Relaxed structures: Fm-3m SrCl2(111) on Ibam SiSe2(010)

5 cells of SrCl2(111) on 3 of SiSe2(010), with [1-21] along [101]; the film is strained by +2.6% and −2.1% in the plane and −0.1% along its normal. The learned potential PET-MAD placed the film on the substrate, for up to three pairs of terminations. DFT then relaxed up to 6 Å on each side of the interface, with the rest of the substrate held and the rest of the film rigid, and the same atoms of each slab alone.

The interface (50 Cl, 48 Se, 24 Si and 25 Sr atoms), relaxed in r2SCAN+rVV10:
147
Lattice="5.8508 6.0077 0 -11.7015 6.0077 0 0 0 51.2" pbc="T T F"
Se -2.926 1.771 6.764
Se -5.853 4.267 6.774
Se -0.002 4.267 6.774
Se -8.777 7.778 6.764
Se -2.926 7.778 6.764
Se -5.853 10.275 6.774
Si -4.391 3.014 7.991
Si -1.464 3.014 7.994
Si 1.459 3.014 7.991
Si -7.315 9.022 7.994
Si -4.391 9.021 7.991
Si -1.464 9.022 7.994
Se 0 1.739 9.194
Se -2.929 4.278 9.203
Se 2.922 4.278 9.203
Se -5.851 7.747 9.194
Se 0 7.747 9.194
Se -2.929 10.286 9.203
Se -5.851 4.725 11.658
Se 0 4.725 11.658
Se -8.776 7.29 11.658
Se -2.925 7.29 11.658
Se 2.925 7.29 11.658
Se -5.851 10.733 11.658
Si -10.239 6.008 12.854
Si -7.313 6.008 12.854
Si -4.388 6.008 12.854
Si -1.463 6.008 12.854
Si 1.463 6.008 12.854
Si 4.388 6.008 12.854
Se 0 1.283 14.05
Se -8.776 4.725 14.05
Se -2.925 4.725 14.05
Se 2.925 4.725 14.05
Se -5.851 7.29 14.05
Se 0 7.29 14.05
Se -2.925 1.721 16.478
Se -5.851 4.287 16.478
Se 0 4.287 16.478
Se -8.776 7.729 16.478
Se -2.925 7.729 16.478
Se -5.851 10.294 16.478
Si -4.388 3.004 17.674
Si -1.463 3.004 17.674
Si 1.463 3.004 17.674
Si -7.314 9.012 17.674
Si -4.388 9.012 17.674
Si -1.463 9.012 17.674
Se 0 1.721 18.871
Se -2.925 4.287 18.871
Se 2.925 4.287 18.871
Se -5.851 7.729 18.871
Se 0 7.729 18.871
Se -2.925 10.294 18.871
Se -5.749 4.803 21.306
Se -8.803 7.217 21.254
Se 2.993 7.249 21.299
Se -5.807 10.653 21.275
Se -0.112 4.768 21.39
Se -2.906 7.404 21.352
Si -10.203 5.914 22.496
Si 4.405 5.89 22.479
Si -7.291 6.016 22.468
Si 1.48 5.998 22.469
Si -4.403 6.164 22.553
Si -1.454 6.165 22.609
Se 2.887 4.565 23.544
Se 0.14 7.438 23.64
Se -8.684 4.67 23.671
Se -5.953 7.367 23.707
Se 0.021 1.079 23.761
Se -2.959 5.037 23.919
Cl -5.578 4.109 26.182
Cl -9.025 7.767 26.185
Cl -4.382 8.925 26.297
Cl -0.754 5.181 26.409
Cl 3.755 6.567 26.425
Sr -8.264 4.925 27.276
Sr -3.593 6.071 27.312
Sr -0.057 2.467 27.401
Sr 1.061 7.301 27.369
Sr -7.103 9.707 27.383
Cl -10.966 5.725 28.315
Cl -6.32 6.911 28.312
Cl -1.648 8.114 28.293
Cl -2.861 3.334 28.351
Cl 1.914 4.465 28.388
Cl -0.109 2.406 30.344
Cl -8.282 4.816 30.298
Cl -3.609 6.037 30.315
Cl 1.065 7.213 30.332
Cl -7.09 9.621 30.338
Sr -2.821 3.221 31.326
Sr 1.859 4.422 31.326
Sr -6.332 6.825 31.326
Sr -1.651 8.027 31.326
Sr -5.162 11.632 31.326
Cl -5.548 4.04 32.331
Cl -0.867 5.242 32.331
Cl 3.813 6.443 32.331
Cl -9.058 7.645 32.331
Cl -4.378 8.846 32.331
Cl -2.825 3.202 34.337
Cl 1.855 4.403 34.337
Cl -6.336 6.806 34.337
Cl -1.655 8.008 34.337
Cl -5.166 11.613 34.337
Sr -5.552 4.022 35.343
Sr -0.871 5.223 35.343
Sr 3.81 6.425 35.343
Sr -9.062 7.626 35.343
Sr -4.381 8.828 35.343
Cl -0.087 2.438 36.348
Cl -8.278 4.841 36.348
Cl -3.598 6.043 36.348
Cl 1.083 7.244 36.348
Cl -7.108 9.647 36.348
Cl -5.556 4.003 38.354
Cl -0.875 5.204 38.354
Cl 3.805 6.406 38.354
Cl -9.066 7.607 38.354
Cl -4.386 8.809 38.354
Sr -0.091 2.42 39.359
Sr -8.282 4.823 39.359
Sr -3.601 6.024 39.359
Sr 1.079 7.226 39.359
Sr -7.112 9.629 39.359
Cl -2.819 3.225 40.358
Cl 1.862 4.426 40.358
Cl -6.329 6.83 40.358
Cl -1.648 8.031 40.358
Cl -5.159 11.636 40.358
Cl -0.103 2.333 42.349
Cl -8.295 4.736 42.349
Cl -3.614 5.938 42.349
Cl 1.067 7.139 42.349
Cl -7.124 9.542 42.349
Sr -2.83 3.15 43.342
Sr 1.851 4.352 43.342
Sr -6.34 6.755 43.342
Sr -1.66 7.957 43.342
Sr -5.17 11.561 43.342
Cl -5.556 3.939 44.441
Cl -0.876 5.141 44.441
Cl 3.805 6.342 44.441
Cl -9.067 7.544 44.441
Cl -4.386 8.745 44.441

The strained slab of Fm-3m SrCl2(111) alone (50 Cl and 25 Sr atoms), relaxed in r2SCAN+rVV10:
75
Lattice="5.8508 6.0077 0 -11.7015 6.0077 0 0 0 32" pbc="T T F"
Cl -5.547 4.107 6.901
Cl -0.865 5.304 6.905
Cl 3.821 6.502 6.897
Cl -9.051 7.704 6.904
Cl -4.372 8.906 6.904
Sr -0.082 2.474 8.002
Sr -8.267 4.883 8.004
Sr -3.594 6.084 8.003
Sr 1.09 7.277 8.005
Sr -7.101 9.686 8.005
Cl -2.807 3.3 8.996
Cl 1.872 4.5 8.997
Cl -10.994 5.704 8.999
Cl -6.317 6.91 9.002
Cl -1.633 8.106 9
Cl -0.094 2.414 10.987
Cl -8.283 4.817 10.991
Cl -3.603 6.019 10.992
Cl 1.078 7.218 10.989
Cl -7.116 9.624 10.993
Sr -2.82 3.218 11.988
Sr 1.861 4.42 11.988
Sr -6.33 6.823 11.988
Sr -1.649 8.024 11.988
Sr -5.16 11.629 11.988
Cl -5.546 4.037 12.993
Cl -0.866 5.239 12.993
Cl 3.815 6.441 12.993
Cl -9.057 7.642 12.993
Cl -4.376 8.844 12.993
Cl -2.824 3.199 14.999
Cl 1.857 4.401 14.999
Cl -6.334 6.804 14.999
Cl -1.654 8.005 14.999
Cl -5.164 11.61 14.999
Sr -5.55 4.019 16.005
Sr -0.869 5.221 16.005
Sr 3.811 6.422 16.005
Sr -9.06 7.624 16.005
Sr -4.38 8.825 16.005
Cl -0.085 2.435 17.01
Cl -8.277 4.838 17.01
Cl -3.596 6.04 17.01
Cl 1.085 7.242 17.01
Cl -7.106 9.645 17.01
Cl -5.554 4 19.016
Cl -0.874 5.202 19.016
Cl 3.807 6.403 19.016
Cl -9.065 7.605 19.016
Cl -4.384 8.806 19.016
Sr -0.089 2.417 20.021
Sr -8.28 4.82 20.021
Sr -3.6 6.022 20.021
Sr 1.081 7.223 20.021
Sr -7.11 9.626 20.021
Cl -2.817 3.222 21.02
Cl 1.864 4.424 21.02
Cl -6.327 6.827 21.02
Cl -1.647 8.028 21.02
Cl -5.157 11.633 21.02
Cl -0.102 2.33 23.01
Cl -8.293 4.734 23.01
Cl -3.612 5.935 23.01
Cl 1.068 7.137 23.01
Cl -7.123 9.54 23.01
Sr -2.828 3.148 24.004
Sr 1.852 4.349 24.004
Sr -6.339 6.753 24.004
Sr -1.658 7.954 24.004
Sr -5.168 11.559 24.004
Cl -5.555 3.937 25.103
Cl -0.874 5.138 25.103
Cl 3.807 6.34 25.103
Cl -9.065 7.541 25.103
Cl -4.385 8.743 25.103
